Relaxed structures from a DFT study of C in place of N at the 180° domain wall on (10-10) in wurtzite AlN

They can include metastable forms and reference structures, such as a clean host or a free molecule. Learned potentials proposed many of the starting structures, and made any amorphous part.

The defect with the wall at one place (Al108CN107, charge -1), relaxed in r2SCAN+rVV10:
216
Lattice="10.0516 0 0 0 9.1249 0 0.0001 1.5206 23.7574" pbc="T T T"
N 2.685 2.197 0.928
Al 4.593 2.197 0.933
N 7.709 2.197 0.926
Al 9.618 2.197 0.934
N 2.684 5.239 0.928
Al 4.593 5.239 0.934
N 7.709 5.239 0.927
Al 9.618 5.24 0.935
N 2.684 8.281 0.927
Al 4.593 8.281 0.933
N 7.709 8.281 0.925
Al 9.618 8.281 0.933
N 0.188 0.677 1.776
Al 2.065 0.677 1.767
N 5.213 0.677 1.777
Al 7.09 0.677 1.766
N 0.188 3.718 1.775
Al 2.065 3.718 1.767
N 5.213 3.718 1.776
Al 7.09 3.718 1.765
N 0.188 6.761 1.774
Al 2.065 6.761 1.767
N 5.213 6.761 1.776
Al 7.09 6.761 1.765
N 2.687 0.677 3.527
Al 4.574 0.677 3.538
N 7.712 0.677 3.525
Al 9.6 0.677 3.536
N 2.687 3.718 3.527
Al 4.574 3.718 3.537
N 7.712 3.717 3.524
Al 9.6 3.717 3.535
N 2.687 6.761 3.527
Al 4.574 6.761 3.537
N 7.712 6.761 3.524
Al 9.6 6.762 3.534
N 0.173 2.197 4.402
Al 2.065 2.197 4.409
N 5.198 2.198 4.404
Al 7.091 2.197 4.406
N 0.173 5.239 4.394
Al 2.065 5.239 4.407
N 5.198 5.239 4.402
Al 7.09 5.239 4.401
N 0.173 8.281 4.402
Al 2.065 8.281 4.409
N 5.198 8.281 4.404
Al 7.091 8.281 4.406
N 7.709 5.239 6.149
N 2.684 2.196 6.16
Al 4.574 2.197 6.168
N 7.71 2.197 6.156
Al 9.601 2.196 6.167
N 2.684 5.239 6.158
Al 4.573 5.239 6.165
Al 9.599 5.239 6.154
N 2.684 8.282 6.16
Al 4.574 8.282 6.168
N 7.71 8.281 6.156
Al 9.601 8.283 6.167
N 0.17 0.677 7.035
Al 2.059 0.677 7.049
N 5.198 0.677 7.035
Al 7.091 0.677 7.044
N 0.172 3.723 7.019
Al 2.061 3.718 7.044
N 5.196 3.72 7.033
Al 7.086 3.72 7.035
N 0.172 6.755 7.019
Al 2.061 6.76 7.044
N 5.196 6.759 7.033
Al 7.086 6.758 7.036
N 2.684 0.677 8.795
Al 4.574 0.677 8.802
N 7.714 0.677 8.791
Al 9.612 0.677 8.815
N 2.686 3.719 8.792
Al 4.575 3.718 8.802
N 7.709 3.723 8.779
Al 9.602 3.723 8.785
N 2.686 6.759 8.792
Al 4.575 6.76 8.802
N 7.709 6.755 8.779
Al 9.602 6.755 8.784
N 0.177 2.22 9.64
N 0.177 8.258 9.639
Al 2.06 2.197 9.686
N 5.199 2.199 9.661
Al 7.083 2.202 9.663
N 0.171 5.239 9.655
Al 2.059 5.239 9.672
N 5.199 5.239 9.67
Al 7.087 5.239 9.666
Al 2.06 8.282 9.686
N 5.199 8.28 9.661
Al 7.083 8.277 9.663
N 2.729 2.199 11.427
Al 4.598 2.188 11.444
N 7.7 2.233 11.4
Al 9.596 2.212 11.429
N 2.699 5.239 11.425
Al 4.571 5.239 11.44
N 7.721 5.239 11.418
Al 9.601 5.239 11.428
N 7.7 8.246 11.4
N 2.73 8.28 11.427
Al 4.598 8.29 11.444
Al 9.596 8.267 11.428
N 0.171 3.745 12.268
Al 2.076 3.709 12.267
N 5.194 3.725 12.281
Al 7.1 3.724 12.267
N 0.171 6.734 12.268
Al 2.076 6.769 12.267
N 5.194 6.753 12.281
Al 7.1 6.754 12.267
C 0.104 9.801 12.291
Al 2.027 9.801 12.276
N 5.252 9.802 12.268
Al 7.213 9.802 12.28
Al 0.266 3.708 14.116
N 2.18 3.715 14.125
Al 5.298 3.718 14.126
N 7.208 3.718 14.124
Al 0.266 6.771 14.116
N 2.18 6.763 14.125
Al 5.298 6.76 14.126
N 7.209 6.76 14.124
Al 0.265 9.801 14.142
Al 5.309 9.802 14.111
N 7.209 9.802 14.144
N 2.21 9.801 14.152
Al 2.804 2.195 14.962
N 4.686 2.199 14.976
Al 7.837 2.198 14.964
N 9.706 2.213 15.018
Al 2.793 5.239 14.953
N 4.675 5.239 14.978
Al 7.833 5.239 14.956
N 9.707 5.239 14.974
Al 2.805 8.283 14.962
N 4.686 8.279 14.976
Al 7.837 8.281 14.964
N 9.706 8.265 15.018
Al 0.295 2.203 16.745
N 2.183 2.201 16.741
Al 5.317 2.197 16.726
N 7.203 2.199 16.737
Al 0.288 5.239 16.726
N 2.178 5.239 16.731
Al 5.316 5.239 16.727
N 7.205 5.239 16.729
Al 0.295 8.276 16.745
N 2.183 8.277 16.741
Al 5.317 8.281 16.726
N 7.203 8.279 16.737
Al 2.801 3.721 17.601
N 4.693 3.719 17.608
Al 7.827 3.719 17.599
N 9.718 3.725 17.621
Al 2.801 6.757 17.601
N 4.693 6.759 17.608
Al 7.828 6.759 17.599
N 9.718 6.753 17.621
Al 2.801 9.802 17.599
N 4.693 9.802 17.608
Al 7.828 9.802 17.598
N 9.72 9.802 17.62
Al 0.287 3.722 19.367
N 2.18 3.72 19.368
Al 5.313 3.719 19.36
N 7.204 3.719 19.366
Al 0.287 6.757 19.367
N 2.18 6.758 19.368
Al 5.313 6.76 19.36
N 7.204 6.759 19.366
Al 0.288 9.802 19.367
N 2.18 9.802 19.367
Al 5.313 9.802 19.359
N 7.205 9.802 19.365
Al 2.804 2.198 20.23
N 4.691 2.198 20.241
Al 7.829 2.198 20.229
N 9.717 2.199 20.245
Al 2.804 5.239 20.233
N 4.692 5.239 20.242
Al 7.829 5.239 20.231
N 9.716 5.239 20.25
Al 2.804 8.28 20.23
N 4.692 8.281 20.241
Al 7.829 8.28 20.229
N 9.717 8.28 20.245
Al 0.288 2.198 22.003
N 2.166 2.198 21.993
Al 5.314 2.198 22
N 7.191 2.198 21.991
Al 0.289 5.239 22.006
N 2.166 5.239 21.995
Al 5.314 5.239 22.001
N 7.191 5.239 21.993
Al 0.288 8.28 22.003
N 2.166 8.281 21.993
Al 5.314 8.281 22
N 7.191 8.281 21.992
Al 2.786 3.718 22.835
N 4.695 3.718 22.842
Al 7.812 3.718 22.834
N 9.721 3.718 22.844
Al 2.786 6.76 22.835
N 4.695 6.76 22.842
Al 7.812 6.76 22.834
N 9.721 6.76 22.844
Al 2.786 9.802 22.834
N 4.695 9.802 22.841
Al 7.812 9.802 22.832
N 9.721 9.802 22.842

The defect with the wall at one place (Al108CN107, charge -1), relaxed in r2SCAN+rVV10:
216
Lattice="10.0516 0 0 0 9.1249 0 0.0001 1.5206 23.7574" pbc="T T T"
N 2.683 2.198 0.928
Al 4.592 2.198 0.933
N 7.709 2.197 0.927
Al 9.617 2.197 0.934
N 2.683 5.24 0.928
Al 4.592 5.24 0.933
N 7.709 5.24 0.928
Al 9.617 5.24 0.934
N 2.683 8.281 0.927
Al 4.592 8.281 0.933
N 7.709 8.281 0.926
Al 9.618 8.282 0.933
N 0.188 0.677 1.776
Al 2.065 0.677 1.768
N 5.213 0.677 1.776
Al 7.091 0.677 1.767
N 0.188 3.718 1.774
Al 2.065 3.718 1.767
N 5.213 3.719 1.776
Al 7.09 3.718 1.766
N 0.188 6.761 1.774
Al 2.065 6.761 1.767
N 5.213 6.761 1.776
Al 7.09 6.761 1.766
N 2.69 0.677 3.527
Al 4.577 0.677 3.538
N 7.715 0.677 3.526
Al 9.603 0.677 3.537
N 2.689 3.718 3.527
Al 4.577 3.718 3.537
N 7.715 3.718 3.525
Al 9.603 3.717 3.535
N 2.689 6.761 3.527
Al 4.577 6.761 3.537
N 7.715 6.761 3.525
Al 9.603 6.762 3.535
N 0.177 2.197 4.402
Al 2.069 2.197 4.409
N 5.203 2.198 4.404
Al 7.095 2.197 4.407
N 0.177 5.24 4.394
Al 2.069 5.24 4.407
N 5.202 5.24 4.402
Al 7.094 5.24 4.403
N 0.177 8.282 4.402
Al 2.069 8.282 4.409
N 5.203 8.281 4.404
Al 7.095 8.282 4.407
N 2.691 2.197 6.16
Al 4.581 2.197 6.168
N 7.716 2.198 6.157
Al 9.608 2.196 6.167
N 2.691 5.239 6.157
Al 4.58 5.239 6.166
N 7.715 5.239 6.151
Al 9.606 5.24 6.155
N 2.691 8.282 6.16
Al 4.581 8.282 6.168
N 7.716 8.281 6.157
Al 9.608 8.283 6.167
N 0.179 0.677 7.034
Al 2.068 0.677 7.05
N 5.206 0.677 7.035
Al 7.099 0.677 7.046
N 0.179 3.724 7.021
Al 2.069 3.719 7.045
N 5.204 3.72 7.034
Al 7.095 3.72 7.038
N 0.179 6.755 7.021
Al 2.069 6.76 7.045
N 5.204 6.759 7.034
Al 7.095 6.759 7.038
N 2.694 0.677 8.795
Al 4.583 0.677 8.802
N 7.726 0.677 8.791
Al 9.622 0.677 8.814
N 2.696 3.72 8.791
Al 4.583 3.718 8.801
N 7.719 3.724 8.781
Al 9.611 3.724 8.786
N 2.696 6.759 8.791
Al 4.583 6.761 8.801
N 7.719 6.755 8.781
Al 9.611 6.755 8.786
N 0.186 2.221 9.641
N 0.186 8.258 9.641
Al 2.072 2.198 9.69
N 5.215 2.198 9.661
Al 7.102 2.201 9.67
N 0.182 5.239 9.657
Al 2.072 5.239 9.678
N 5.208 5.239 9.671
Al 7.099 5.239 9.674
Al 2.072 8.281 9.69
N 5.215 8.281 9.661
Al 7.102 8.278 9.67
N 2.742 2.209 11.424
Al 4.617 2.195 11.435
N 7.701 2.222 11.413
Al 9.617 2.197 11.429
N 2.698 5.239 11.429
Al 4.585 5.239 11.436
N 7.72 5.239 11.424
Al 9.615 5.239 11.424
N 2.742 8.27 11.424
Al 4.617 8.284 11.435
N 7.701 8.256 11.413
Al 9.617 8.281 11.429
N 0.185 3.743 12.299
Al 2.068 3.708 12.296
N 5.212 3.726 12.315
Al 7.097 3.722 12.301
N 0.185 6.736 12.299
Al 2.068 6.771 12.296
N 5.212 6.753 12.315
Al 7.097 6.756 12.301
C 0.182 9.802 12.31
Al 2.073 9.802 12.303
N 5.246 9.802 12.311
Al 7.159 9.802 12.304
N 2.698 3.716 14.066
Al 4.576 3.718 14.071
N 7.732 3.719 14.063
Al 9.615 3.708 14.059
N 2.698 6.762 14.066
Al 4.576 6.761 14.071
N 7.732 6.759 14.063
Al 9.615 6.77 14.059
N 2.743 9.802 14.084
Al 4.606 9.802 14.07
N 7.709 9.801 14.096
Al 9.607 9.801 14.072
Al 2.068 2.187 14.9
N 5.203 2.207 14.919
Al 7.11 2.201 14.911
N 0.164 5.239 14.914
Al 2.07 5.239 14.899
N 5.197 5.239 14.915
Al 7.111 5.239 14.902
Al 2.068 8.292 14.9
N 5.203 8.272 14.919
Al 7.11 8.277 14.911
N 0.162 2.209 14.951
N 0.162 8.269 14.951
Al 0.27 2.202 16.775
N 2.18 2.198 16.768
Al 5.292 2.2 16.76
N 7.2 2.201 16.772
Al 0.263 5.239 16.756
N 2.173 5.239 16.76
Al 5.293 5.239 16.757
N 7.202 5.239 16.763
Al 0.27 8.277 16.775
N 2.18 8.281 16.768
Al 5.292 8.279 16.76
N 7.2 8.278 16.772
Al 2.794 3.72 17.591
N 4.672 3.721 17.613
Al 7.822 3.72 17.596
N 9.697 3.724 17.624
Al 2.794 6.759 17.591
N 4.671 6.758 17.613
Al 7.822 6.759 17.596
N 9.697 6.755 17.624
Al 2.797 9.802 17.592
N 4.674 9.802 17.613
Al 7.822 9.802 17.594
N 9.698 9.802 17.624
Al 0.282 3.721 19.371
N 2.171 3.72 19.366
Al 5.306 3.719 19.365
N 7.195 3.72 19.368
Al 0.281 6.758 19.371
N 2.171 6.759 19.366
Al 5.306 6.759 19.365
N 7.195 6.759 19.368
Al 0.282 9.802 19.371
N 2.171 9.802 19.367
Al 5.308 9.802 19.364
N 7.196 9.802 19.367
Al 2.795 2.198 20.228
N 4.684 2.198 20.241
Al 7.82 2.198 20.229
N 9.71 2.199 20.245
Al 2.795 5.239 20.23
N 4.684 5.239 20.243
Al 7.82 5.239 20.231
N 9.709 5.239 20.249
Al 2.795 8.281 20.228
N 4.684 8.281 20.241
Al 7.82 8.281 20.229
N 9.71 8.28 20.245
Al 0.284 2.198 22.003
N 2.161 2.198 21.993
Al 5.309 2.198 22
N 7.186 2.198 21.993
Al 0.284 5.239 22.006
N 2.161 5.239 21.994
Al 5.309 5.239 22.002
N 7.186 5.239 21.995
Al 0.284 8.281 22.003
N 2.161 8.281 21.993
Al 5.309 8.281 22.001
N 7.186 8.281 21.994
Al 2.782 3.718 22.834
N 4.691 3.718 22.841
Al 7.808 3.718 22.834
N 9.717 3.718 22.843
Al 2.782 6.76 22.835
N 4.691 6.761 22.842
Al 7.808 6.76 22.835
N 9.717 6.761 22.844
Al 2.782 9.802 22.834
N 4.691 9.802 22.841
Al 7.808 9.802 22.833
N 9.717 9.802 22.842
